Relaxed point defects in SnHf5N8 (C2/m)

Each is one defect in a periodic cell, named by the atoms that it adds and removes. Nearby atoms may have rearranged, and its site needn't be the most stable one. Unless it was free, the lattice is the bulk crystal's, which may come from another functional.

One N vacancy (Hf35N55Sn7), relaxed in r2SCAN:
97
Lattice="-10.5834 0 0.0442 -3.0608 0 10.8409 15.8752 11.2113 -0.0664" pbc="T T T"
Sn -10.499 0 0.336
N -6.839 0 0.641
N -1.497 1.63 0.645
N 3.828 3.202 0.622
N -1.479 4.81 0.617
N 3.813 6.401 0.595
N 9.12 8.009 0.6
N 3.795 9.581 0.623
Hf 7.908 9.52 1.397
Hf -2.793 0 1.512
Hf -7.967 1.691 1.463
Hf -2.783 3.197 1.507
Hf 2.507 4.838 1.488
Hf 7.799 6.373 1.466
Hf 2.508 8.015 1.485
N -4.201 1.598 1.837
N 1.114 3.178 1.806
N -4.197 4.814 1.843
N 1.094 6.397 1.82
N 6.406 8.033 1.784
N 11.674 9.613 1.771
N 7.923 6.41 3.53
N 7.903 9.652 3.491
N -2.655 0 3.576
N -7.972 1.559 3.557
N -2.663 3.205 3.58
N 2.632 4.801 3.553
N 2.629 8.006 3.558
Hf -4.031 1.598 3.941
Hf 1.251 3.181 3.9
Hf -4.046 4.812 3.939
Hf 1.245 6.399 3.916
Hf 6.542 8.03 3.878
Hf 11.844 9.613 3.874
Hf -9.255 0 4.145
N -5.374 0 4.834
N -0.087 1.598 4.801
N -5.389 3.194 4.826
N -0.092 4.802 4.807
N 5.2 6.41 4.785
N -0.097 8.017 4.804
N 5.205 9.613 4.779
Hf -1.53 0 5.417
Hf -6.788 1.625 5.442
Hf -1.537 3.202 5.405
Hf 3.745 4.81 5.393
Hf -1.546 6.401 5.415
Hf 3.755 8.009 5.383
Hf 9.087 9.586 5.376
N -8.295 0 6.011
N -2.977 1.603 6.03
N 2.315 3.198 5.997
N -2.984 4.809 6.026
N 2.307 6.403 6.004
N 7.607 8.014 5.975
N 2.315 9.608 6.007
Hf -4.3 0 6.944
Hf -4.318 3.203 6.919
Hf 0.965 4.813 6.885
Hf 6.257 6.398 6.863
Hf 0.974 8.008 6.896
Hf 6.257 9.592 6.902
Hf -9.618 1.619 6.968
N 4.876 8.017 7.229
N 10.171 9.618 7.217
N -10.998 0 7.303
N -5.704 1.593 7.284
N -0.416 3.194 7.251
N -5.705 4.803 7.275
N -0.413 6.408 7.252
N -9.47 1.602 9.045
N -4.166 3.21 9.015
N 1.108 4.801 8.997
N 6.399 6.411 8.975
N 1.126 8.002 8.992
N 6.405 9.609 8.979
N -4.129 0 9.071
Hf -0.301 3.221 9.314
Hf -5.592 4.795 9.345
Hf -0.301 6.416 9.322
Hf 4.991 7.991 9.291
Hf 10.358 9.63 9.303
Hf -10.926 0 9.377
Hf -5.518 1.581 9.369
N -6.884 0 10.234
N -1.552 1.633 10.243
N -6.887 3.207 10.243
N -1.597 4.807 10.214
N 3.695 6.404 10.192
N -1.596 8.004 10.221
N 3.74 9.578 10.221
Sn -8.318 1.606 10.818
Sn -3.062 3.2 10.836
Sn 2.231 4.82 10.809
Sn -3.061 6.391 10.831
Sn 2.229 8.011 10.814
Sn 7.557 9.605 10.751
